Relaxed surfaces of ZrEr10Ni7CoBi11 (P1)

Miller indices refer to the conventional cell with roughly a = 11.8 Å, b = 6.3 Å, c = 10.0 Å, alpha = 90.1°, beta = 104.9°, gamma = 74.5°. A slab's termination, or an adsorbate's site, needn't be the most stable one. Unless it was free, the lattice is the bulk crystal's, which may come from another functional.

A (001) slab (11 Bi, 1 Co, 10 Er, 7 Ni and 1 Zr atoms), relaxed in RPBE with the first 16 atoms held:
30
Lattice="6.4671 0 0 3.199 11.6556 0 0 0 26.0516" pbc="T T F"
Ni 3.131 4.493 10.863
Bi 8.051 6.725 11.234
Er 4.847 6.773 11.186
Ni 3.168 8.993 11.691
Er 4.813 11.266 12.147
Bi 8.063 11.284 12.124
Co 6.501 1.958 12.605
Zr 1.554 4.019 13.017
Bi 4.809 4.051 13.022
Ni 6.44 6.228 13.457
Bi 4.817 8.527 13.933
Er 8.048 8.549 13.907
Ni 6.401 10.788 14.368
Bi 1.601 1.391 14.817
Er 4.876 1.365 14.851
Ni 3.133 3.632 15.186
Bi 4.614 0.438 7.536
Er 1.402 0.395 7.979
Bi 4.789 9.342 9.376
Er 8.023 9.509 9.465
Ni 3.197 0.035 9.95
Er 4.825 2.254 10.255
Bi 1.57 2.392 10.303
Bi 8.018 5.719 15.753
Er 4.795 5.889 15.807
Ni 3.157 8.092 16.101
Er 4.789 10.284 16.596
Bi 8.025 10.444 16.679
Er 7.824 7.732 18.069
Bi 4.567 7.686 18.518

A (001) slab (11 Bi, 1 Co, 10 Er, 7 Ni and 1 Zr atoms), relaxed in RPBE with the first 22 atoms held:
30
Lattice="6.4671 0 0 3.199 11.6556 0 0 0 26.0516" pbc="T T F"
Bi 4.614 0.438 6.286
Er 1.402 0.395 6.729
Bi 4.789 9.342 8.126
Er 8.023 9.509 8.215
Ni 3.197 0.035 8.7
Er 4.825 2.254 9.005
Bi 1.57 2.392 9.053
Ni 3.131 4.493 9.613
Er 4.847 6.773 9.936
Bi 8.051 6.725 9.984
Ni 3.168 8.993 10.441
Er 4.813 11.266 10.897
Bi 8.063 11.284 10.874
Co 6.501 1.958 11.355
Zr 1.554 4.019 11.767
Bi 4.809 4.051 11.772
Ni 6.44 6.228 12.207
Bi 4.817 8.527 12.683
Er 8.048 8.549 12.657
Ni 6.401 10.788 13.118
Bi 1.601 1.391 13.567
Er 4.876 1.365 13.601
Ni 3.125 3.639 13.803
Bi 8.021 5.713 14.496
Er 4.797 5.895 14.541
Ni 3.159 8.09 14.848
Er 4.79 10.282 15.346
Bi 8.026 10.442 15.431
Er 7.826 7.724 16.812
Bi 4.571 7.677 17.262

A (001) slab with C added as an adsorbate (11 Bi, 1 C, 1 Co, 10 Er, 7 Ni and 1 Zr atoms), relaxed in RPBE with the first 22 atoms held:
31
Lattice="6.4671 0 0 3.199 11.6556 0 0 0 26.0516" pbc="T T F"
Bi 4.614 0.438 6.286
Er 1.402 0.395 6.729
Bi 4.789 9.342 8.126
Er 8.023 9.509 8.215
Ni 3.197 0.035 8.7
Er 4.825 2.254 9.005
Bi 1.57 2.392 9.053
Ni 3.131 4.493 9.613
Er 4.847 6.773 9.936
Bi 8.051 6.725 9.984
Ni 3.168 8.993 10.441
Er 4.813 11.266 10.897
Bi 8.063 11.284 10.874
Co 6.501 1.958 11.355
Zr 1.554 4.019 11.767
Bi 4.809 4.051 11.772
Ni 6.44 6.228 12.207
Bi 4.817 8.527 12.683
Er 8.048 8.549 12.657
Ni 6.401 10.788 13.118
Bi 1.601 1.391 13.567
Er 4.876 1.365 13.601
Ni 2.935 3.615 14.056
C 4.669 3.548 14.383
Bi 7.997 5.789 14.469
Er 4.865 5.856 14.666
Ni 3.148 8.105 14.881
Er 4.784 10.282 15.356
Bi 8.025 10.434 15.432
Er 7.822 7.744 16.846
Bi 4.562 7.743 17.318
